Relaxed crystal structures

V2TeO7 (P213), relaxed in r2SCAN:
{"group": "P2_13", "cell": {"a": 8.743}, "sites": [["Te", "4a", 0.0203, 0.0203, 0.0203], ["V", "4a", 0.3677, 0.3677, 0.3677], ["V", "4a", 0.6013, 0.6013, 0.6013], ["O", "4a", 0.4885, 0.4885, 0.4885], ["O", "12b", 0.0241, 0.7208, 0.3795], ["O", "12b", 0.8533, 0.3057, 0.5505]]}

V2TeO7 (P212121), relaxed in r2SCAN:
{"group": "P2_12_12_1", "cell": {"a": 8.749, "b": 8.812, "c": 8.848}, "sites": [["V", "4a", 0.0809, 0.0818, 0.3883], ["V", "4a", 0.0975, 0.345, 0.8633], ["Te", "4a", 0.0431, 0.9635, 0.9899], ["O", "4a", 0.015, 0.7441, 0.094], ["O", "4a", 0.0203, 0.432, 0.0291], ["O", "4a", 0.0319, 0.8661, 0.7839], ["O", "4a", 0.1152, 0.0452, 0.2066], ["O", "4a", 0.1294, 0.1523, 0.8991], ["O", "4a", 0.2452, 0.574, 0.3202], ["O", "4a", 0.2489, 0.8912, 0.9906]]}

V2TeO7 (P21212), relaxed in r2SCAN:
{"group": "P2_12_12", "cell": {"a": 9.152, "b": 8.373, "c": 4.37}, "sites": [["Te", "2a", 0, 0, 0.16], ["V", "4c", 0.1239, 0.348, -0.0294], ["O", "2b", 0, 0.5, 0.8614], ["O", "4c", 0.067, 0.1476, 0.8596], ["O", "4c", 0.3003, 0.3912, 0.8678], ["O", "4c", 0.1166, 0.3369, 0.3346]]}

V2TeO7 (P212121), relaxed in r2SCAN:
{"group": "P2_12_12_1", "cell": {"a": 8.349, "b": 8.92, "c": 8.957}, "sites": [["V", "4a", 0.0935, 0.0996, 0.2297], ["V", "4a", 0.1053, 0.1501, 0.7913], ["Te", "4a", 0.2323, 0.529, 0.84], ["O", "4a", 0.0913, 0.178, 0.616], ["O", "4a", 0.0912, 0.5631, 0.6774], ["O", "4a", 0.0979, 0.0784, 0.0522], ["O", "4a", 0.1129, 0.5681, 0.2171], ["O", "4a", 0.1309, 0.3256, 0.8713], ["O", "4a", 0.1512, 0.2761, 0.2754], ["O", "4a", 0.2226, 0.9664, 0.3103]]}

GeV2O7 (P-421m), relaxed in r2SCAN:
{"group": "P-42_1m", "cell": {"a": 8.18, "c": 4.356}, "sites": [["Ge", "2a", 0, 0, 0], ["V", "4e", 0.1469, 0.3531, 0.8764], ["O", "2c", 0, 0.5, 0.7656], ["O", "4e", 0.1467, 0.3533, 0.2396], ["O", "8f", 0.0883, 0.1521, 0.7694]]}

V2O4(SeO3) (P212121), relaxed in r2SCAN:
{"group": "P2_12_12_1", "cell": {"a": 8.222, "b": 8.902, "c": 9.017}, "sites": [["V", "4a", 0.0832, 0.1213, 0.2274], ["V", "4a", 0.1018, 0.1087, 0.8148], ["Se", "4a", 0.2156, 0.4645, 0.8116], ["O", "4a", 0.0764, 0.1407, 0.6434], ["O", "4a", 0.0894, 0.4959, 0.6626], ["O", "4a", 0.0764, 0.0735, 0.0529], ["O", "4a", 0.1311, 0.614, 0.2077], ["O", "4a", 0.1331, 0.3014, 0.8845], ["O", "4a", 0.1474, 0.2917, 0.2403], ["O", "4a", 0.2225, 0.9975, 0.3241]]}

V2TeO7 (P212121), relaxed in r2SCAN:
{"group": "P2_12_12_1", "cell": {"a": 8.112, "b": 8.811, "c": 9.179}, "sites": [["V", "4a", 0.091, 0.0635, 0.1566], ["V", "4a", 0.1146, 0.3432, 0.584], ["Te", "4a", 0.0161, 0.9588, 0.5253], ["O", "4a", 0.0213, 0.9063, 0.0535], ["O", "4a", 0.0434, 0.6952, 0.3578], ["O", "4a", 0.0681, 0.4291, 0.7382], ["O", "4a", 0.0978, 0.1426, 0.6074], ["O", "4a", 0.1182, 0.0158, 0.3396], ["O", "4a", 0.1955, 0.6099, 0.0341], ["O", "4a", 0.2262, 0.8629, 0.5833]]}

V2TeO7 (Pca21), relaxed in r2SCAN:
{"group": "Pca2_1", "cell": {"a": 8.462, "b": 9.631, "c": 8.779}, "sites": [["Te", "4a", 0.0004, 0.7493, 0.012], ["V", "4a", 0.4012, 0.1715, 0.3994], ["V", "4a", 0.6033, 0.4077, 0.6278], ["O", "4a", 0.5015, 0.3106, 0.487], ["O", "4a", 0.8021, 0.8089, 0.9225], ["O", "4a", 0.0182, 0.6184, 0.7948], ["O", "4a", 0.8944, 0.5866, 0.0793], ["O", "4a", 0.2118, 0.6473, 0.1363], ["O", "4a", 0.9471, 0.8364, 0.206], ["O", "4a", 0.0455, 1.0282, 0.9758]]}
